Relaxed structures from a DFT study of these cases:
- MoOCl4 adsorbed on a full inhibitor layer of aniline (bound by aniline → C6H6N* + ½ H2; 2.6 per nm²) on bare Mo(110)
- the reaction MoOCl4 → MoCl4* + O* at a full inhibitor layer of aniline (bound by aniline → C6H6N* + ½ H2; 2.6 per nm²) on bare Mo(110)
- the reaction MoOCl4 → MoOCl3* + Cl* at a full inhibitor layer of aniline (bound by aniline → C6H6N* + ½ H2; 2.6 per nm²) on bare Mo(110)
- the reaction [C6H6N]* + MoOCl4 → Cl* + [C6H6N]MoOCl3* at a full inhibitor layer of aniline (bound by aniline → C6H6N* + ½ H2; 2.6 per nm²) on bare Mo(110)
- MoOCl4 adsorbed on a full inhibitor layer of aniline (bound by aniline → C6H6N* + ½ H2; 2.6 per nm²), less one molecule per cell, on bare Mo(110)
- the reaction MoOCl4 → MoOCl3* + Cl* at a full inhibitor layer of aniline (bound by aniline → C6H6N* + ½ H2; 2.6 per nm²), less one molecule per cell, on bare Mo(110)

They can include metastable forms and reference structures, such as a clean host or a free molecule. Learned potentials proposed many of the starting structures, and made any amorphous part.

A slab (C24Cl4H24Mo89N4O, net moment 2.1 μB), relaxed in r2SCAN+rVV10 with the first 44 atoms held:
146
Lattice="12.9631 0 0 -6.1003 11.8623 0 0 0 27.5" pbc="T T F"
Mo 6.482 0 6
Mo 9.15 0.539 6
Mo 11.819 1.078 6
Mo 1.525 1.618 6
Mo 4.194 2.157 6
Mo 6.863 2.696 6
Mo 9.532 3.235 6
Mo -0.762 3.774 6
Mo 1.906 4.314 6
Mo 4.575 4.853 6
Mo 7.244 5.392 6
Mo -3.05 5.931 6
Mo -0.381 6.47 6
Mo 2.288 7.01 6
Mo 4.957 7.549 6
Mo 7.625 8.088 6
Mo -2.669 8.627 6
Mo 0 9.166 6
Mo 2.669 9.706 6
Mo 5.338 10.245 6
Mo -4.957 10.784 6
Mo -2.288 11.323 6
Mo 0 0 8.223
Mo 2.669 0.539 8.223
Mo 5.338 1.078 8.223
Mo 8.007 1.618 8.223
Mo 10.676 2.157 8.223
Mo 0.381 2.696 8.223
Mo 3.05 3.235 8.223
Mo 5.719 3.774 8.223
Mo 8.388 4.314 8.223
Mo -1.906 4.853 8.223
Mo 0.763 5.392 8.223
Mo 3.431 5.931 8.223
Mo 6.1 6.47 8.223
Mo 8.769 7.01 8.223
Mo -1.525 7.549 8.223
Mo 1.144 8.088 8.223
Mo 3.813 8.627 8.223
Mo 6.482 9.166 8.223
Mo -3.813 9.706 8.223
Mo -1.144 10.245 8.223
Mo 1.525 10.784 8.223
Mo 4.194 11.323 8.223
Mo 11.826 1.072 10.431
Mo 1.521 1.61 10.384
Mo 4.207 2.125 10.429
Mo 6.866 2.679 10.433
Mo 9.534 3.236 10.447
Mo 4.573 4.848 10.449
Mo 4.937 7.528 10.386
Mo -2.662 8.61 10.437
Mo 0.006 9.157 10.441
Mo -4.943 10.787 10.419
Mo 6.483 0.034 10.462
Mo 9.169 0.546 10.506
Mo -0.775 3.796 10.485
Mo 1.916 4.304 10.478
Mo 7.228 5.412 10.45
Mo -3.064 5.979 10.451
Mo -0.357 6.476 10.501
Mo 2.283 6.983 10.49
Mo 7.614 8.088 10.47
Mo 2.643 9.73 10.46
Mo 5.344 10.24 10.458
Mo -2.298 11.332 10.454
Mo 8.434 4.317 12.544
Mo 3.922 8.641 12.528
Mo -1.065 10.224 12.527
Mo -0.004 0.007 12.587
Mo 2.72 0.541 12.613
Mo 0.452 2.554 12.622
Mo 3.051 3.175 12.577
Mo 5.652 3.758 12.598
Mo -1.894 4.855 12.596
Mo 6.119 6.495 12.597
Mo 6.459 9.189 12.565
Mo -3.905 9.674 12.619
Mo 1.566 10.78 12.592
Mo 7.944 1.709 12.732
Mo 10.703 2.143 12.697
Mo -1.532 7.604 12.744
Mo 5.296 1.04 12.782
Mo 0.664 5.436 12.81
Mo 3.448 5.97 12.757
Mo 8.764 6.971 12.787
Mo 1.231 8.06 12.754
Mo 4.155 11.435 12.787
O 2.297 4.542 13.754
N 7.332 5.904 14.321
N -2.204 11.81 14.321
N -0.76 4.57 14.351
N 2.723 10.698 14.376
C -0.775 3.142 14.487
C 7.034 4.489 14.457
C -2.476 10.393 14.47
C 2.839 9.294 14.577
C 0.54 1.012 14.662
H 1.42 3.024 14.672
C 8.113 3.547 14.703
C 4.187 8.78 14.717
C -1.38 9.453 14.679
C 12.296 0.233 14.811
C 6.505 1.669 14.843
C 10.991 2.409 14.847
C 5.422 2.639 14.807
C 5.694 4.046 14.768
C -4.054 8.511 14.803
C -3.804 9.931 14.788
C 11.038 0.968 14.85
C 7.857 2.152 14.945
C 1.885 7.05 14.91
C 4.335 7.361 14.892
C -2.956 7.553 14.853
C -1.61 8.055 14.947
C 1.694 8.472 14.9
H 1.449 0.561 15.039
C 0.491 2.485 14.954
C 3.23 6.517 15.013
H -0.46 9.899 15.038
H 9.028 3.983 15.085
H 4.946 9.447 15.119
H 3.776 0.445 15.213
H 4.991 4.727 15.222
H 7.408 6.349 15.239
H 5.305 6.993 15.208
H 2.472 11.22 15.214
H 6.3 0.714 15.316
H 4.47 2.364 15.252
H -0.908 5.037 15.253
H -3.135 6.595 15.33
H 7.963 8.227 15.254
H -4.504 10.59 15.279
H 10.236 0.49 15.395
H 1.114 6.439 15.374
H 6.25 11.183 15.397
H 10.254 2.899 15.461
H 3.341 5.559 15.5
H 0.877 8.911 15.454
H 8.555 1.607 15.568
H -0.904 7.514 15.567
Cl 2.789 1.418 16.985
Mo 0.806 2.826 17.083
Cl -1.053 4.336 17.399
Cl 2.198 4.543 17.686
Cl -0.278 1.257 18.318

A slab (C24Cl4H24Mo89N4O), relaxed in r2SCAN+rVV10 with the first 44 atoms held:
146
Lattice="12.9631 0 0 -6.1003 11.8623 0 0 0 27.5" pbc="T T F"
Mo 6.482 0 6
Mo 9.15 0.539 6
Mo 11.819 1.078 6
Mo 1.525 1.618 6
Mo 4.194 2.157 6
Mo 6.863 2.696 6
Mo 9.532 3.235 6
Mo -0.762 3.774 6
Mo 1.906 4.314 6
Mo 4.575 4.853 6
Mo 7.244 5.392 6
Mo -3.05 5.931 6
Mo -0.381 6.47 6
Mo 2.288 7.01 6
Mo 4.957 7.549 6
Mo 7.625 8.088 6
Mo -2.669 8.627 6
Mo 0 9.166 6
Mo 2.669 9.706 6
Mo 5.338 10.245 6
Mo -4.957 10.784 6
Mo -2.288 11.323 6
Mo 0 0 8.223
Mo 2.669 0.539 8.223
Mo 5.338 1.078 8.223
Mo 8.007 1.618 8.223
Mo 10.676 2.157 8.223
Mo 0.381 2.696 8.223
Mo 3.05 3.235 8.223
Mo 5.719 3.774 8.223
Mo 8.388 4.314 8.223
Mo -1.906 4.853 8.223
Mo 0.763 5.392 8.223
Mo 3.431 5.931 8.223
Mo 6.1 6.47 8.223
Mo 8.769 7.01 8.223
Mo -1.525 7.549 8.223
Mo 1.144 8.088 8.223
Mo 3.813 8.627 8.223
Mo 6.482 9.166 8.223
Mo -3.813 9.706 8.223
Mo -1.144 10.245 8.223
Mo 1.525 10.784 8.223
Mo 4.194 11.323 8.223
Mo 1.499 1.619 10.415
Mo 6.867 2.674 10.437
Mo 9.524 3.241 10.411
Mo 4.6 4.852 10.423
Mo 2.288 6.993 10.433
Mo 4.944 7.536 10.391
Mo -2.672 8.612 10.442
Mo -0.003 9.154 10.429
Mo 2.64 9.729 10.44
Mo -4.949 10.793 10.428
Mo 6.494 0.028 10.49
Mo 9.174 0.538 10.477
Mo 11.814 1.078 10.473
Mo 4.191 2.144 10.478
Mo -0.762 3.795 10.464
Mo 1.919 4.308 10.466
Mo 7.231 5.413 10.466
Mo -3.049 5.965 10.48
Mo -0.371 6.467 10.52
Mo 7.618 8.08 10.485
Mo 5.346 10.247 10.466
Mo -2.307 11.342 10.453
Mo 3.03 3.22 12.545
Mo 8.455 4.294 12.533
Mo 3.902 8.618 12.499
Mo -1.094 10.23 12.538
Mo 1.56 10.774 12.55
Mo -0.009 0.025 12.586
Mo 2.675 0.534 12.635
Mo 10.728 2.161 12.568
Mo 0.478 2.688 12.619
Mo 5.67 3.74 12.636
Mo -1.86 4.758 12.638
Mo 3.463 5.873 12.609
Mo 6.136 6.463 12.646
Mo 6.462 9.181 12.591
Mo -3.893 9.717 12.625
Mo 7.996 1.675 12.722
Mo 0.708 5.47 12.727
Mo -1.552 7.655 12.721
Mo 1.229 8.063 12.696
Mo 5.318 1.03 12.812
Mo 8.775 6.967 12.787
Mo 4.137 11.299 12.762
N 7.443 5.835 14.329
N 3.873 0.032 14.366
N -0.679 5.035 14.425
Cl 11.403 0.782 14.516
H 1.367 3.326 14.471
C 7.182 4.407 14.486
C -2.471 10.472 14.508
C 8.263 3.438 14.708
C 4.261 6.849 14.694
C 4.243 8.295 14.666
C 2.986 8.975 14.672
C -1.365 9.552 14.729
C 6.608 1.589 14.827
C 5.536 2.573 14.803
C 5.836 3.976 14.795
C 3.055 6.106 14.835
C 1.785 6.819 14.78
C -2.949 7.635 14.839
C -4.053 8.588 14.826
C -3.802 9.999 14.809
N 3.069 10.396 14.785
C 7.968 2.051 14.937
H -0.988 5.875 14.905
C -1.6 8.146 14.943
C 1.746 8.265 14.854
H 2.114 10.767 14.919
H 5.11 8.828 15.046
H 9.222 3.799 15.071
H 5.176 6.425 15.087
H -0.449 9.981 15.125
C 0.587 3.118 15.242
H 7.492 6.3 15.239
H -4.543 10.675 15.218
H 3.872 0.501 15.272
H 6.413 0.636 15.303
H 4.59 2.318 15.269
H 5.157 4.645 15.299
H 0.972 6.315 15.285
H -3.127 6.677 15.32
H 7.958 8.301 15.26
C -0.461 4.029 15.392
H 3.069 5.153 15.352
H 8.668 1.461 15.518
H 0.987 8.746 15.46
H -0.903 7.629 15.597
H 1.644 1.428 16.03
C 0.828 2.126 16.19
C -1.257 3.936 16.539
Cl 6.043 10.297 16.52
H -2.069 4.643 16.684
Mo 3.655 10.395 16.918
Cl 1.343 11.081 17.078
C 0.028 2.036 17.316
C -1.006 2.956 17.487
O 3.485 8.932 17.67
H 0.187 1.255 18.047
Cl 10.206 0.225 18.422
H 11.33 2.894 18.367

A slab (C24Cl4H24Mo89N4O, net moment 0.9 μB), relaxed in r2SCAN+rVV10 with the first 44 atoms held:
146
Lattice="12.9631 0 0 -6.1003 11.8623 0 0 0 27.5" pbc="T T F"
Mo 6.482 0 6
Mo 9.15 0.539 6
Mo 11.819 1.078 6
Mo 1.525 1.618 6
Mo 4.194 2.157 6
Mo 6.863 2.696 6
Mo 9.532 3.235 6
Mo -0.762 3.774 6
Mo 1.906 4.314 6
Mo 4.575 4.853 6
Mo 7.244 5.392 6
Mo -3.05 5.931 6
Mo -0.381 6.47 6
Mo 2.288 7.01 6
Mo 4.957 7.549 6
Mo 7.625 8.088 6
Mo -2.669 8.627 6
Mo 0 9.166 6
Mo 2.669 9.706 6
Mo 5.338 10.245 6
Mo -4.957 10.784 6
Mo -2.288 11.323 6
Mo 0 0 8.223
Mo 2.669 0.539 8.223
Mo 5.338 1.078 8.223
Mo 8.007 1.618 8.223
Mo 10.676 2.157 8.223
Mo 0.381 2.696 8.223
Mo 3.05 3.235 8.223
Mo 5.719 3.774 8.223
Mo 8.388 4.314 8.223
Mo -1.906 4.853 8.223
Mo 0.763 5.392 8.223
Mo 3.431 5.931 8.223
Mo 6.1 6.47 8.223
Mo 8.769 7.01 8.223
Mo -1.525 7.549 8.223
Mo 1.144 8.088 8.223
Mo 3.813 8.627 8.223
Mo 6.482 9.166 8.223
Mo -3.813 9.706 8.223
Mo -1.144 10.245 8.223
Mo 1.525 10.784 8.223
Mo 4.194 11.323 8.223
Mo 1.499 1.62 10.414
Mo 6.867 2.674 10.438
Mo 9.524 3.244 10.411
Mo 4.601 4.853 10.424
Mo 2.289 6.995 10.436
Mo 4.942 7.537 10.397
Mo -2.673 8.611 10.441
Mo -0.005 9.153 10.423
Mo 2.645 9.731 10.447
Mo -4.949 10.792 10.427
Mo 6.494 0.028 10.486
Mo 9.176 0.54 10.476
Mo 11.811 1.077 10.472
Mo 4.192 2.144 10.478
Mo -0.76 3.795 10.463
Mo 1.921 4.309 10.465
Mo 7.229 5.411 10.468
Mo -3.049 5.965 10.48
Mo -0.371 6.464 10.516
Mo 7.617 8.079 10.483
Mo 5.344 10.245 10.468
Mo -2.308 11.341 10.453
Mo 3.03 3.22 12.546
Mo 8.457 4.294 12.539
Mo 3.908 8.628 12.515
Mo -1.096 10.226 12.534
Mo 1.55 10.776 12.531
Mo 12.952 0.02 12.582
Mo 2.676 0.532 12.633
Mo 10.73 2.161 12.563
Mo 0.482 2.687 12.615
Mo 5.67 3.736 12.641
Mo -1.856 4.757 12.638
Mo 3.464 5.874 12.61
Mo 6.465 9.18 12.586
Mo -3.894 9.716 12.628
Mo 8.002 1.67 12.721
Mo 0.712 5.472 12.726
Mo 6.131 6.463 12.651
Mo -1.546 7.653 12.714
Mo 1.219 8.064 12.688
Mo 5.317 1.03 12.812
Mo 8.776 6.964 12.784
Mo 4.145 11.297 12.793
N 7.447 5.82 14.328
N 3.869 0.035 14.367
N -0.67 5.041 14.428
Cl 11.423 0.81 14.523
H 1.365 3.317 14.488
C 7.184 4.392 14.488
C -2.467 10.475 14.514
C 8.268 3.428 14.71
C 4.295 6.826 14.671
C 4.306 8.276 14.691
C 3.076 8.981 14.736
C -1.359 9.561 14.732
C 6.618 1.572 14.828
C 5.543 2.553 14.805
C 5.839 3.959 14.798
C 3.069 6.106 14.826
C 1.815 6.847 14.77
C -2.934 7.634 14.832
C 1.809 8.298 14.844
C -4.042 8.584 14.825
C -3.797 9.996 14.811
C 7.977 2.039 14.936
H -0.982 5.884 14.9
C -1.585 8.15 14.935
N 3.176 10.397 14.896
H 2.222 10.774 14.966
H 9.226 3.791 15.073
H 5.199 6.379 15.068
H 5.193 8.78 15.062
H -0.443 9.99 15.123
H 7.522 6.281 15.239
H -4.538 10.672 15.22
H 3.851 0.511 15.27
H 6.421 0.619 15.302
H 4.599 2.296 15.274
C 0.591 3.131 15.27
H 5.159 4.622 15.309
H 0.99 6.36 15.272
H -3.107 6.675 15.312
H 7.972 8.288 15.263
C -0.457 4.044 15.404
H 3.065 5.162 15.359
H 1.047 8.781 15.446
H 8.684 1.452 15.511
H -0.885 7.635 15.587
H 1.639 1.446 16.079
C 0.824 2.148 16.228
C -1.262 3.96 16.545
Cl 6.038 10.353 16.592
H -2.076 4.668 16.677
Mo 3.688 10.424 17.033
Cl 1.403 11.127 17.154
C 0.017 2.069 17.35
C -1.019 2.989 17.505
O 3.519 8.947 17.761
H 0.174 1.298 18.092
H 11.31 2.937 18.381
Cl 10.236 0.202 18.586

A slab (C18Cl4H18Mo89N3O), relaxed in r2SCAN+rVV10 with the first 44 atoms held:
133
Lattice="12.9631 0 0 -6.1003 11.8623 0 0 0 25" pbc="T T F"
Mo 6.482 0 6
Mo 9.15 0.539 6
Mo 11.819 1.078 6
Mo 1.525 1.618 6
Mo 4.194 2.157 6
Mo 6.863 2.696 6
Mo 9.532 3.235 6
Mo -0.762 3.774 6
Mo 1.906 4.314 6
Mo 4.575 4.853 6
Mo 7.244 5.392 6
Mo -3.05 5.931 6
Mo -0.381 6.47 6
Mo 2.288 7.01 6
Mo 4.957 7.549 6
Mo 7.625 8.088 6
Mo -2.669 8.627 6
Mo 0 9.166 6
Mo 2.669 9.706 6
Mo 5.338 10.245 6
Mo -4.957 10.784 6
Mo -2.288 11.323 6
Mo 0 0 8.223
Mo 2.669 0.539 8.223
Mo 5.338 1.078 8.223
Mo 8.007 1.618 8.223
Mo 10.676 2.157 8.223
Mo 0.381 2.696 8.223
Mo 3.05 3.235 8.223
Mo 5.719 3.774 8.223
Mo 8.388 4.314 8.223
Mo -1.906 4.853 8.223
Mo 0.763 5.392 8.223
Mo 3.431 5.931 8.223
Mo 6.1 6.47 8.223
Mo 8.769 7.01 8.223
Mo -1.525 7.549 8.223
Mo 1.144 8.088 8.223
Mo 3.813 8.627 8.223
Mo 6.482 9.166 8.223
Mo -3.813 9.706 8.223
Mo -1.144 10.245 8.223
Mo 1.525 10.784 8.223
Mo 4.194 11.323 8.223
Mo 11.81 1.05 10.439
Mo 1.513 1.587 10.375
Mo 6.883 2.703 10.397
Mo 9.543 3.223 10.425
Mo -0.787 3.792 10.442
Mo 4.588 4.864 10.42
Mo 7.239 5.408 10.438
Mo 2.283 7.003 10.435
Mo 4.959 7.538 10.386
Mo -4.964 10.769 10.434
Mo 6.461 0.024 10.491
Mo 9.162 0.53 10.515
Mo 4.182 2.17 10.457
Mo 1.919 4.317 10.468
Mo -3.05 5.964 10.46
Mo -0.362 6.467 10.5
Mo 7.629 8.088 10.482
Mo -2.641 8.626 10.526
Mo -0.013 9.179 10.463
Mo 2.626 9.726 10.47
Mo 5.321 10.247 10.456
Mo -2.309 11.326 10.489
Mo 0.496 2.643 12.5
Mo 3.015 3.286 12.545
Mo 8.462 4.275 12.525
Mo 3.943 8.581 12.533
Mo 2.666 0.532 12.602
Mo 5.672 3.791 12.624
Mo -1.834 4.789 12.572
Mo 6.154 6.442 12.592
Mo 6.49 9.141 12.628
Mo 1.578 10.753 12.625
Mo 6.858 11.838 12.638
Mo 5.39 1.2 12.651
Mo 8.016 1.699 12.724
Mo 10.772 2.105 12.705
Mo 0.706 5.424 12.727
Mo 3.426 5.933 12.651
Mo -1.505 7.638 12.697
Mo 1.183 8.058 12.7
Mo -3.898 9.682 12.679
Mo 8.765 6.83 12.793
Mo 4.13 11.345 12.76
Mo -1.142 10.28 12.851
O 4.155 0.135 13.827
N 7.376 5.875 14.325
N -0.647 4.573 14.352
N 2.721 10.49 14.404
C -0.559 3.156 14.541
C 7.108 4.461 14.481
C 2.783 9.061 14.57
C 0.884 1.143 14.715
C 0.773 2.591 14.671
C 8.208 3.515 14.679
C 4.277 7.075 14.735
C 4.121 8.519 14.704
C 11.388 0.905 14.807
C 6.594 1.643 14.817
C 11.235 2.347 14.842
C 5.505 2.604 14.791
C 5.777 4.012 14.803
C 1.837 6.774 14.783
C 1.648 8.202 14.845
Cl 7.721 8.927 14.84
Mo -2.719 9.443 14.82
C 12.711 0.312 14.876
C 7.943 2.115 14.931
C 3.162 6.2 14.871
Cl -2.53 7.053 14.964
H 1.836 0.728 15.05
H 1.546 3.199 15.139
H 9.127 3.943 15.064
H 5.245 6.722 15.077
H 6.37 0.669 15.232
H 4.549 2.273 15.186
H -0.883 5.096 15.195
H 1.037 6.175 15.211
H 7.446 6.376 15.213
H 4.871 9.144 15.179
H 2.446 10.992 15.248
H 10.591 0.32 15.263
H 5.079 4.691 15.264
H 0.779 8.59 15.348
H 10.432 2.788 15.417
H 3.272 5.251 15.382
Cl -0.526 10.267 15.372
H 6.745 11.217 15.363
H 8.646 1.547 15.53
Cl -3.381 10.803 16.658

A slab (C18Cl4H18Mo89N3O), relaxed in r2SCAN+rVV10 with the first 44 atoms held:
133
Lattice="12.9631 0 0 -6.1003 11.8623 0 0 0 25" pbc="T T F"
Mo 6.482 0 6
Mo 9.15 0.539 6
Mo 11.819 1.078 6
Mo 1.525 1.618 6
Mo 4.194 2.157 6
Mo 6.863 2.696 6
Mo 9.532 3.235 6
Mo -0.762 3.774 6
Mo 1.906 4.314 6
Mo 4.575 4.853 6
Mo 7.244 5.392 6
Mo -3.05 5.931 6
Mo -0.381 6.47 6
Mo 2.288 7.01 6
Mo 4.957 7.549 6
Mo 7.625 8.088 6
Mo -2.669 8.627 6
Mo 0 9.166 6
Mo 2.669 9.706 6
Mo 5.338 10.245 6
Mo -4.957 10.784 6
Mo -2.288 11.323 6
Mo 0 0 8.223
Mo 2.669 0.539 8.223
Mo 5.338 1.078 8.223
Mo 8.007 1.618 8.223
Mo 10.676 2.157 8.223
Mo 0.381 2.696 8.223
Mo 3.05 3.235 8.223
Mo 5.719 3.774 8.223
Mo 8.388 4.314 8.223
Mo -1.906 4.853 8.223
Mo 0.763 5.392 8.223
Mo 3.431 5.931 8.223
Mo 6.1 6.47 8.223
Mo 8.769 7.01 8.223
Mo -1.525 7.549 8.223
Mo 1.144 8.088 8.223
Mo 3.813 8.627 8.223
Mo 6.482 9.166 8.223
Mo -3.813 9.706 8.223
Mo -1.144 10.245 8.223
Mo 1.525 10.784 8.223
Mo 4.194 11.323 8.223
Mo 11.821 1.056 10.445
Mo 1.528 1.6 10.399
Mo 6.874 2.677 10.432
Mo 9.557 3.232 10.418
Mo 4.588 4.858 10.408
Mo 2.287 6.995 10.445
Mo 4.952 7.549 10.38
Mo 7.606 8.088 10.448
Mo 0.013 9.177 10.415
Mo -4.933 10.787 10.432
Mo 6.458 0 10.455
Mo 9.172 0.52 10.47
Mo 4.178 2.158 10.476
Mo -0.761 3.796 10.473
Mo 1.906 4.315 10.458
Mo 7.23 5.401 10.452
Mo 9.886 5.922 10.5
Mo -0.387 6.454 10.524
Mo -2.656 8.594 10.472
Mo 2.655 9.732 10.48
Mo 5.331 10.247 10.475
Mo -2.287 11.324 10.485
Mo 0.469 2.669 12.541
Mo 3.019 3.249 12.533
Mo -0.008 0.019 12.598
Mo 7.941 1.687 12.604
Mo 10.69 2.173 12.613
Mo 5.648 3.825 12.631
Mo 8.417 4.218 12.635
Mo 3.402 5.961 12.587
Mo 6.119 6.505 12.558
Mo -1.516 7.632 12.611
Mo 3.925 8.582 12.603
Mo 6.488 9.17 12.6
Mo -3.876 9.673 12.627
Mo -1.164 10.194 12.641
Mo 1.581 10.796 12.612
Mo 2.716 0.551 12.733
Mo 1.131 8.104 12.657
Mo 5.443 1.189 12.788
Mo -1.837 4.817 12.77
Mo 0.842 5.433 12.831
Mo 8.684 6.95 12.753
Mo 4.165 11.411 12.826
N -0.386 4.488 14.42
N 7.103 6.339 14.382
N 2.716 10.612 14.414
C 6.949 4.925 14.546
C -0.554 3.08 14.645
Cl -2.545 6.587 14.573
C 2.607 9.191 14.58
O 2.984 0.378 14.68
C 6.834 2.05 14.737
C 8.103 2.768 14.668
C 3.801 7.028 14.689
C 11.902 0.252 14.823
C 0.264 0.771 14.848
C 10.785 1.172 14.782
C 0.523 2.197 14.829
C 11.05 2.601 14.765
C 5.613 2.827 14.817
C 8.175 4.207 14.778
C 5.678 4.263 14.808
C 2.544 6.292 14.8
C 1.36 8.509 14.849
C 3.846 8.48 14.763
Mo -2.72 10.417 14.763
Cl -0.457 11.221 14.779
C 1.32 7.076 14.871
Cl 7.876 9.45 14.915
H 4.67 6.557 15.127
H 8.877 2.244 15.195
H 1.49 2.562 15.154
H 4.843 4.813 15.212
H 6.997 6.907 15.22
H 2.401 11.138 15.229
H 1.021 0.152 15.293
H 9.889 0.845 15.295
H 4.736 2.365 15.266
H 10.375 3.28 15.268
H -0.622 5.029 15.254
H 0.519 9.046 15.263
H 4.644 8.969 15.312
H 5.652 11.149 15.291
H 6.887 1.18 15.377
H 8.92 4.684 15.405
H 2.57 5.367 15.368
H 0.464 6.655 15.384
Cl -2.202 9.111 16.657

A slab (C18Cl4H18Mo89N3O), relaxed in r2SCAN+rVV10 with the first 44 atoms held:
133
Lattice="12.9631 0 0 -6.1003 11.8623 0 0 0 25" pbc="T T F"
Mo 6.482 0 6
Mo 9.15 0.539 6
Mo 11.819 1.078 6
Mo 1.525 1.618 6
Mo 4.194 2.157 6
Mo 6.863 2.696 6
Mo 9.532 3.235 6
Mo -0.762 3.774 6
Mo 1.906 4.314 6
Mo 4.575 4.853 6
Mo 7.244 5.392 6
Mo -3.05 5.931 6
Mo -0.381 6.47 6
Mo 2.288 7.01 6
Mo 4.957 7.549 6
Mo 7.625 8.088 6
Mo -2.669 8.627 6
Mo 0 9.166 6
Mo 2.669 9.706 6
Mo 5.338 10.245 6
Mo -4.957 10.784 6
Mo -2.288 11.323 6
Mo 0 0 8.223
Mo 2.669 0.539 8.223
Mo 5.338 1.078 8.223
Mo 8.007 1.618 8.223
Mo 10.676 2.157 8.223
Mo 0.381 2.696 8.223
Mo 3.05 3.235 8.223
Mo 5.719 3.774 8.223
Mo 8.388 4.314 8.223
Mo -1.906 4.853 8.223
Mo 0.763 5.392 8.223
Mo 3.431 5.931 8.223
Mo 6.1 6.47 8.223
Mo 8.769 7.01 8.223
Mo -1.525 7.549 8.223
Mo 1.144 8.088 8.223
Mo 3.813 8.627 8.223
Mo 6.482 9.166 8.223
Mo -3.813 9.706 8.223
Mo -1.144 10.245 8.223
Mo 1.525 10.784 8.223
Mo 4.194 11.323 8.223
Mo 11.802 1.062 10.433
Mo 1.546 1.568 10.399
Mo 6.877 2.691 10.441
Mo 9.536 3.232 10.439
Mo -0.793 3.799 10.437
Mo 4.579 4.853 10.428
Mo 2.287 6.999 10.436
Mo 4.956 7.535 10.39
Mo 5.322 10.246 10.448
Mo -4.981 10.775 10.408
Mo 6.472 0.014 10.471
Mo 9.164 0.544 10.503
Mo 4.194 2.165 10.459
Mo 1.914 4.317 10.469
Mo 7.24 5.393 10.458
Mo -3.064 5.963 10.458
Mo -0.361 6.474 10.512
Mo 7.615 8.093 10.495
Mo -2.657 8.625 10.48
Mo -0.012 9.162 10.468
Mo 2.63 9.726 10.46
Mo -2.269 11.326 10.462
Mo 0.483 2.664 12.466
Mo 3.95 8.591 12.519
Mo 2.665 0.549 12.563
Mo 3.001 3.275 12.591
Mo 5.626 3.737 12.631
Mo 8.413 4.379 12.627
Mo -1.872 4.825 12.614
Mo 6.092 6.39 12.609
Mo -3.778 9.75 12.598
Mo 1.577 10.743 12.612
Mo 6.83 11.825 12.624
Mo 5.346 1.077 12.676
Mo 8.028 1.693 12.701
Mo 10.76 2.123 12.704
Mo 0.713 5.432 12.722
Mo 3.426 5.925 12.666
Mo -1.526 7.567 12.744
Mo 1.222 8.062 12.703
Mo 6.512 9.136 12.655
Mo -1.111 10.271 12.714
Mo 4.159 11.339 12.726
Mo 8.809 7.01 12.769
O 8.06 8.651 13.956
N 7.389 5.718 14.249
N -0.603 4.539 14.337
N 2.787 10.555 14.372
C -0.492 3.124 14.512
C 7.111 4.343 14.549
C 0.97 1.109 14.555
C 0.86 2.571 14.596
C 2.854 9.135 14.568
C 4.277 7.105 14.749
C 4.177 8.556 14.7
C 12.797 0.276 14.821
C 11.482 0.872 14.817
C 6.627 1.532 14.797
C 11.314 2.308 14.839
C 5.518 2.472 14.785
C 8.214 3.43 14.766
C 5.763 3.895 14.796
C 1.815 6.906 14.847
H 1.936 0.685 14.877
C 7.973 2.023 14.931
C 3.124 6.282 14.895
C 1.682 8.34 14.863
Mo -3.081 8.889 14.924
H 1.625 3.152 15.115
H 7.831 6.222 15.052
H 5.231 6.718 15.099
H 6.434 0.549 15.209
H 4.579 2.135 15.213
H 9.129 3.863 15.152
H -0.852 5.052 15.183
Cl -1.314 7.323 15.168
H 4.957 9.151 15.17
Cl -1.161 10.472 15.177
H 2.549 11.074 15.217
H 10.697 0.277 15.277
H 5.064 4.56 15.279
H 1.011 6.335 15.296
H 0.819 8.811 15.316
H 6.86 11.187 15.314
H 10.526 2.741 15.444
H 3.209 5.333 15.412
H 8.689 1.434 15.492
Cl -4.045 10.451 16.418
Cl 8.827 7.244 16.455
